Relaxed structures from a DFT study of an adatom of Y on free-standing monolayer 2H-MoS2

They can include metastable forms and reference structures, such as a clean host or a free molecule. Learned potentials proposed many of the starting structures, and made any amorphous part.

A slab (Mo36S72Y, charge -1), relaxed in rev-vdW-DF2:
109
Lattice="19.0201 0 0 -9.5101 16.4719 0 0 0 19" pbc="T T F"
S 3.159 1.82 7.208
S 6.336 1.821 7.171
S 9.514 1.821 7.171
S 12.691 1.82 7.208
S 1.57 4.571 7.208
S 4.748 4.572 7.161
S 7.925 4.571 7.152
S 11.101 4.572 7.161
S 14.279 4.571 7.208
S -3.162 7.304 7.197
S -0.009 7.304 7.197
S 3.16 7.322 7.171
S 6.335 7.324 7.152
S 9.514 7.324 7.152
S 12.69 7.322 7.171
S -4.751 10.069 7.181
S -1.585 10.061 7.187
S 1.581 10.069 7.181
S 4.749 10.075 7.171
S 7.925 10.074 7.161
S 11.101 10.074 7.171
S -6.351 12.827 7.197
S -3.175 12.814 7.187
S 0.005 12.815 7.187
S 3.181 12.827 7.196
S 6.336 12.827 7.208
S 9.514 12.826 7.208
S -4.774 15.558 7.196
S -1.585 15.552 7.181
S 1.604 15.559 7.197
S -0.001 1.83 7.295
S 15.851 1.83 7.297
S -1.586 4.496 7.286
S -7.995 15.597 7.285
S 4.824 15.597 7.286
S 7.925 15.557 7.295
Mo 7.925 2.745 8.727
Mo 4.766 2.75 8.744
Mo 11.083 2.75 8.744
Mo 3.179 5.498 8.744
Mo 6.343 5.493 8.719
Mo 9.507 5.493 8.719
Mo 12.67 5.498 8.744
Mo -4.752 8.239 8.75
Mo 1.581 8.239 8.75
Mo 4.754 8.237 8.727
Mo 7.925 8.233 8.719
Mo 11.096 8.237 8.727
Mo -6.336 10.983 8.75
Mo 3.166 10.983 8.749
Mo 6.338 10.97 8.744
Mo 9.511 10.969 8.745
Mo -3.169 16.467 8.75
Mo -0.001 16.468 8.75
Mo 3.183 0.005 8.79
Mo 12.666 0.005 8.791
Mo 1.634 2.773 8.8
Mo 14.216 2.774 8.799
Mo 0.01 5.5 8.79
Mo 15.839 5.5 8.791
Mo -1.585 8.236 8.763
Mo -3.169 10.982 8.752
Mo -0.001 10.982 8.752
Mo -4.755 13.727 8.763
Mo -1.585 13.725 8.752
Mo 1.585 13.727 8.763
Mo 4.752 13.714 8.79
Mo 7.926 13.671 8.8
Mo 11.098 13.713 8.79
Mo 15.925 0.041 8.875
Mo 18.945 0.043 8.874
Mo 17.436 2.66 8.875
S 3.229 1.838 10.347
S 6.354 1.835 10.306
S 9.495 1.835 10.306
S 12.62 1.839 10.347
S 1.621 4.623 10.347
S 4.775 4.588 10.305
S 7.925 4.58 10.286
S 11.074 4.588 10.305
S 14.228 4.623 10.347
S -3.174 7.342 10.34
S 0.003 7.342 10.34
S 3.181 7.331 10.306
S 6.343 7.319 10.286
S 9.506 7.319 10.286
S 12.668 7.331 10.306
S 7.925 10.043 10.305
S -4.754 10.067 10.319
S -1.585 10.071 10.322
S 1.584 10.067 10.319
S 4.752 10.052 10.306
S 11.098 10.051 10.306
S -6.324 12.798 10.34
S -3.166 12.809 10.322
S -0.004 12.809 10.322
S 3.153 12.798 10.34
S 6.317 12.757 10.347
S 9.533 12.756 10.347
S -4.735 15.55 10.34
S 1.565 15.55 10.34
S -1.585 15.556 10.319
S -1.585 4.577 10.364
S -7.924 15.556 10.364
S 4.753 15.556 10.364
S 0.215 1.955 10.592
S 15.633 1.955 10.594
S 7.925 15.308 10.592
Y 17.435 0.915 11.848
